Relaxed point defects in ScSe2 (C2/m)

Each is one defect in a periodic cell, named by the atoms that it adds and removes. Nearby atoms may have rearranged, and its site needn't be the most stable one. Unless it was free, the lattice is the bulk crystal's, which may come from another functional.

One interstitial Ni atom (NiSc16Se32, charge +2, atomic moments summing to 1.8 μB), relaxed in r2SCAN:
49
Lattice="0.9087 7.7821 -5.2898 0.9087 -7.7821 -5.2898 -14.2571 0 -0.035" pbc="T T T"
Sc -10.128 -0.041 -9.512
Se -4.901 0.058 -9.463
Se -8.255 -1.979 -9.184
Se -1.123 -0.02 -9.087
Se -8.134 1.948 -9.131
Ni -5.765 1.95 -7.958
Se -10.385 -3.897 -6.806
Se -10.409 -0.02 -6.823
Se -3.386 1.95 -6.782
Se -10.407 3.918 -6.823
Se -3.273 -1.976 -6.731
Sc -8.532 -5.832 -6.534
Sc -8.543 -1.97 -6.506
Se -6.624 0.06 -6.453
Sc -8.642 1.949 -6.456
Se -6.624 3.839 -6.45
Sc -8.539 5.87 -6.506
Se 0.553 -5.83 -6.392
Se -6.622 -3.902 -6.393
Sc -1.338 -3.886 -6.382
Se 0.52 -1.924 -6.412
Sc -1.401 -0.036 -6.399
Se 0.431 1.953 -6.414
Sc -1.401 3.939 -6.399
Se 0.521 5.829 -6.411
Se -12.868 -5.836 -4.21
Sc -3.793 -5.832 -4.17
Se -5.81 -3.942 -4.171
Sc -11.036 -3.847 -4.222
Se -12.958 -1.961 -4.212
Sc -11.101 0.002 -4.24
Se -5.815 0.018 -4.23
Se -12.991 1.947 -4.232
Sc -11.101 3.892 -4.241
Se -5.818 3.874 -4.226
Se -12.958 5.853 -4.211
Sc -3.894 -1.913 -4.119
Sc -3.904 1.948 -4.093
Sc -3.899 5.81 -4.118
Se -9.164 -1.906 -3.895
Se -9.195 1.949 -3.889
Se -2.028 -3.862 -3.798
Se -2.052 0.014 -3.813
Se -2.053 3.886 -3.815
Se -11.293 0.013 -1.516
Se -4.183 -1.904 -1.442
Se -4.152 1.95 -1.448
Se -7.528 0.025 -1.106
Sc -2.247 0.007 -1.09

One interstitial Ni atom (NiSc16Se32, charge +4), relaxed in r2SCAN:
49
Lattice="0.9087 7.7821 -5.2898 0.9087 -7.7821 -5.2898 -14.2571 0 -0.035" pbc="T T T"
Sc -10.186 -0.148 -9.656
Se -4.977 0.01 -9.503
Se -8.296 -1.943 -9.213
Se -1.196 -0.008 -9.076
Se -8.368 1.979 -9.107
Ni -10.515 1.904 -8.127
Se -10.324 -3.882 -6.83
Se -3.269 -2.048 -6.756
Se -10.269 0.022 -6.816
Se -3.267 1.886 -6.761
Se -10.251 3.889 -6.793
Se -6.542 -3.932 -6.514
Sc -8.394 -1.987 -6.531
Se -6.493 -0.024 -6.534
Se -6.479 3.924 -6.511
Sc -8.397 5.861 -6.488
Sc -8.471 -5.832 -6.42
Sc -1.408 -3.961 -6.415
Se 0.567 -2.028 -6.375
Sc -1.458 -0.114 -6.383
Sc -1.458 3.844 -6.402
Se 0.524 5.75 -6.393
Se 0.426 1.853 -6.339
Sc -8.285 1.965 -6.301
Se 0.663 -5.955 -6.092
Se -5.889 -3.908 -4.251
Sc -10.946 -3.619 -4.314
Se -5.84 0.018 -4.282
Sc -3.935 -5.835 -4.159
Sc -3.955 -1.956 -4.158
Se -13.008 -1.892 -4.171
Sc -11.037 0.09 -4.206
Se -13.01 1.934 -4.178
Sc -3.886 1.942 -4.155
Sc -11.106 3.922 -4.221
Se -5.841 3.884 -4.25
Se -13.046 5.839 -4.168
Sc -3.933 5.835 -4.149
Se -13.251 -5.31 -3.908
Se -9.109 -1.813 -3.916
Se -2.118 -3.871 -3.805
Se -2.078 -0.023 -3.784
Se -9.21 1.993 -3.83
Se -2.068 3.895 -3.798
Se -11.233 -0.014 -1.564
Se -4.191 -1.967 -1.464
Se -4.111 1.884 -1.461
Se -7.462 0.031 -1.178
Sc -2.32 -0.116 -1.084

One interstitial Ni atom (NiSc16Se32), loosely relaxed in r2SCAN:
49
Lattice="0.9087 7.7821 -5.2898 0.9087 -7.7821 -5.2898 -14.2571 0 -0.035" pbc="T T T"
Sc -10.145 -0.007 -9.517
Se -4.916 -0.041 -9.505
Se -8.275 -1.924 -9.153
Se -8.152 1.869 -9.15
Se -1.124 0.023 -9.091
Se -10.365 -3.888 -6.805
Se -3.232 -1.945 -6.756
Se -10.442 -0.043 -6.832
Se -3.254 1.938 -6.764
Se -10.518 3.894 -6.837
Sc -8.508 -5.834 -6.527
Se -6.577 -3.888 -6.509
Sc -8.505 -1.942 -6.526
Sc -8.625 1.936 -6.513
Sc -8.625 5.851 -6.513
Se 0.528 -5.83 -6.392
Sc -1.35 -3.891 -6.374
Se 0.528 -1.949 -6.395
Se -6.649 0.05 -6.436
Sc -1.365 -0.003 -6.391
Se 0.511 1.949 -6.409
Sc -1.38 3.891 -6.398
Se 0.511 5.836 -6.409
Se -6.959 3.894 -6.181
Sc -3.947 -5.879 -4.164
Se -12.873 -5.798 -4.22
Sc -10.898 -3.892 -4.174
Se -5.9 -3.894 -4.232
Se -12.872 -1.991 -4.223
Sc -3.948 -1.904 -4.168
Sc -11.052 0.003 -4.229
Se -5.825 0.038 -4.215
Se -12.934 1.937 -4.224
Sc -3.872 1.931 -4.16
Sc -11.03 3.889 -4.21
Se -5.652 3.892 -4.158
Se -12.935 5.837 -4.224
Sc -3.872 5.852 -4.164
Se -9.059 -1.871 -3.86
Se -9.18 1.92 -3.863
Se -2.124 -3.891 -3.813
Se -2.034 -0.023 -3.802
Se -2.009 3.892 -3.799
Ni -8.061 -3.893 -3.181
Se -4.161 -1.938 -1.474
Se -11.35 0.048 -1.541
Se -4.142 1.944 -1.465
Se -7.559 -0.041 -1.146
Sc -2.273 0.005 -1.101

One interstitial Ni atom (NiSc16Se32, charge -2), relaxed in r2SCAN:
49
Lattice="0.9087 7.7821 -5.2898 0.9087 -7.7821 -5.2898 -14.2571 0 -0.035" pbc="T T T"
Sc -10.112 -0.14 -9.574
Se -4.892 -0.103 -9.51
Se -8.131 1.817 -9.186
Se -1.104 -0.101 -9.052
Se -10.563 -3.823 -6.918
Se -10.446 0.096 -6.898
Se -10.415 3.949 -6.88
Se -3.266 -1.887 -6.722
Se -3.224 1.967 -6.659
Sc -8.568 -5.724 -6.565
Se -6.859 -3.795 -6.591
Sc -8.599 -1.941 -6.569
Sc -8.528 2.014 -6.507
Sc -8.529 5.884 -6.505
Se 0.489 -5.731 -6.427
Sc -1.395 -3.8 -6.362
Se 0.499 -1.859 -6.378
Se -6.674 0.052 -6.435
Sc -1.383 0.088 -6.354
Se 0.507 2.044 -6.441
Se -6.643 3.956 -6.392
Sc -1.38 3.987 -6.358
Se 0.488 5.95 -6.426
Ni -7.86 -3.966 -4.484
Se -12.848 -5.946 -4.279
Sc -10.886 -4.019 -4.276
Sc -11.018 -0.161 -4.288
Se -12.896 1.792 -4.272
Sc -10.994 3.753 -4.265
Se -12.898 5.68 -4.257
Se -12.87 -2.135 -4.223
Se -5.807 -0.115 -4.217
Sc -3.911 -5.926 -4.097
Sc -3.95 -2.08 -4.123
Sc -3.921 1.843 -4.115
Se -5.78 3.782 -4.135
Sc -3.924 5.735 -4.129
Se -9.15 1.808 -3.951
Se -9.163 5.77 -3.97
Se -5.625 -4.041 -3.919
Se -9.079 -2.001 -3.921
Se -2.013 -3.973 -3.778
Se -2.035 -0.11 -3.762
Se -2.029 3.809 -3.778
Se -11.343 0.051 -1.597
Se -4.158 -1.873 -1.407
Se -4.183 1.998 -1.421
Se -7.57 0.081 -1.15
Sc -2.311 0.108 -1.075

One interstitial Ni atom (NiSc16Se32, charge -1, atomic moments summing to 0.8 μB), loosely relaxed in r2SCAN:
49
Lattice="0.9087 7.7821 -5.2898 0.9087 -7.7821 -5.2898 -14.2571 0 -0.035" pbc="T T T"
Sc -10.146 -0.085 -9.595
Se -4.895 -0.069 -9.505
Se -8.296 -1.971 -9.234
Se -8.194 1.897 -9.186
Se -1.094 -0.082 -9.056
Se -10.512 -3.88 -6.886
Se -10.423 0.054 -6.904
Se -10.376 3.911 -6.874
Se -3.259 -1.932 -6.75
Se -3.213 1.911 -6.687
Se -6.847 -3.826 -6.604
Sc -8.528 -5.76 -6.545
Sc -8.567 -1.952 -6.547
Sc -8.511 1.968 -6.467
Sc -8.517 5.871 -6.462
Se 0.494 -5.793 -6.431
Sc -1.408 -3.862 -6.377
Se 0.504 -1.929 -6.401
Se -6.639 0.016 -6.439
Sc -1.381 0.02 -6.361
Se 0.513 1.98 -6.444
Se -6.641 3.92 -6.357
Sc -1.392 3.921 -6.372
Se 0.505 5.876 -6.417
Ni -7.793 -3.919 -4.446
Se -12.911 -5.904 -4.262
Sc -11.002 -3.969 -4.275
Sc -11.053 -0.085 -4.307
Se -12.936 1.859 -4.257
Sc -11.048 3.811 -4.281
Se -12.914 -2.043 -4.228
Se -5.808 -0.077 -4.219
Se -12.936 5.757 -4.235
Sc -3.907 5.771 -4.156
Sc -3.883 -5.909 -4.126
Sc -3.918 -2.038 -4.146
Sc -3.901 1.869 -4.144
Se -5.796 3.821 -4.126
Se -5.568 -4.004 -3.9
Se -9.125 -1.984 -3.903
Se -9.191 1.863 -3.931
Se -2.002 -3.949 -3.779
Se -2.018 -0.076 -3.763
Se -2.035 3.834 -3.786
Se -11.315 0.015 -1.609
Se -4.17 1.954 -1.454
Se -4.144 -1.907 -1.428
Se -7.536 0.042 -1.148
Sc -2.307 0.046 -1.078

One interstitial Ni atom (NiSc16Se32, charge +1, atomic moments summing to 1 μB), loosely relaxed in r2SCAN:
49
Lattice="0.9087 7.7821 -5.2898 0.9087 -7.7821 -5.2898 -14.2571 0 -0.035" pbc="T T T"
Sc -10.139 -0.068 -9.555
Se -4.947 0.064 -9.452
Se -8.245 -1.987 -9.207
Se -8.231 1.929 -9.209
Se -1.146 -0.013 -9.06
Ni -6.002 1.943 -8.078
Se -10.385 -0.021 -6.855
Se -10.386 3.915 -6.853
Se -10.363 -3.884 -6.846
Se -3.273 -1.927 -6.69
Se -3.256 1.973 -6.685
Sc -8.508 -5.831 -6.562
Sc -8.505 -1.95 -6.522
Se -6.606 0.077 -6.484
Sc -8.591 1.949 -6.506
Se -6.604 3.829 -6.489
Sc -8.503 5.85 -6.523
Se 0.518 -5.795 -6.397
Se -6.605 -3.889 -6.413
Se 0.512 -1.905 -6.395
Sc -1.375 0.034 -6.351
Se 0.506 1.992 -6.407
Sc -1.378 3.944 -6.352
Se 0.51 5.883 -6.393
Sc -1.374 -3.851 -6.348
Sc -11.046 -3.891 -4.264
Sc -11.065 -0.032 -4.268
Sc -11.065 3.856 -4.269
Se -12.894 -5.87 -4.223
Se -5.857 -3.958 -4.163
Se -12.942 -1.98 -4.204
Se -5.798 0.021 -4.235
Se -12.949 1.913 -4.217
Se -5.802 3.864 -4.241
Se -12.942 5.802 -4.204
Sc -3.867 -5.833 -4.087
Sc -3.923 -1.93 -4.081
Sc -3.895 1.946 -4.068
Sc -3.925 5.824 -4.08
Se -9.156 -1.944 -3.917
Se -9.172 1.925 -3.919
Se -2.054 -3.868 -3.769
Se -2.052 -0.015 -3.769
Se -2.055 3.916 -3.77
Se -11.269 -0.003 -1.555
Se -4.185 -1.904 -1.401
Se -4.165 1.976 -1.4
Se -7.512 0.015 -1.122
Sc -2.284 0.045 -1.058

One interstitial Ni atom (NiSc16Se32, charge +3, atomic moments summing to 1.1 μB), relaxed in r2SCAN:
49
Lattice="0.9087 7.7821 -5.2898 0.9087 -7.7821 -5.2898 -14.2571 0 -0.035" pbc="T T T"
Sc -10.096 -0.047 -9.508
Se -4.921 0.053 -9.467
Se -8.257 -1.981 -9.167
Se -1.133 -0.016 -9.086
Se -8.141 1.944 -9.126
Ni -5.765 1.95 -7.957
Se -10.376 -3.894 -6.811
Se -10.398 -0.011 -6.826
Se -3.388 1.955 -6.787
Se -10.395 3.915 -6.828
Se -3.272 -1.972 -6.747
Sc -8.52 -5.829 -6.516
Sc -8.533 -1.966 -6.49
Se -6.605 0.066 -6.465
Sc -8.526 5.871 -6.488
Se 0.554 -5.825 -6.382
Se -6.607 -3.898 -6.388
Sc -1.366 -3.87 -6.39
Se 0.521 -1.914 -6.407
Sc -1.434 -0.034 -6.406
Sc -8.622 1.952 -6.441
Se 0.433 1.957 -6.406
Se -6.607 3.846 -6.447
Sc -1.433 3.946 -6.405
Se 0.523 5.83 -6.408
Se -12.869 -5.841 -4.217
Sc -3.815 -5.835 -4.181
Se -5.831 -3.949 -4.159
Sc -11.003 -3.849 -4.217
Se -12.958 -1.969 -4.216
Sc -11.071 -0.014 -4.233
Se -5.83 0.015 -4.235
Se -12.991 1.942 -4.241
Sc -11.072 3.901 -4.236
Se -5.833 3.866 -4.216
Se -12.96 5.851 -4.214
Sc -3.903 -1.916 -4.134
Sc -3.917 1.946 -4.107
Sc -3.911 5.81 -4.135
Se -9.164 -1.911 -3.877
Se -9.205 1.945 -3.875
Se -2.039 -3.872 -3.797
Se -2.06 0.011 -3.813
Se -2.062 3.883 -3.814
Se -4.18 -1.903 -1.457
Se -11.283 0.015 -1.52
Se -4.141 1.954 -1.458
Se -7.513 0.032 -1.118
Sc -2.274 -0.002 -1.099
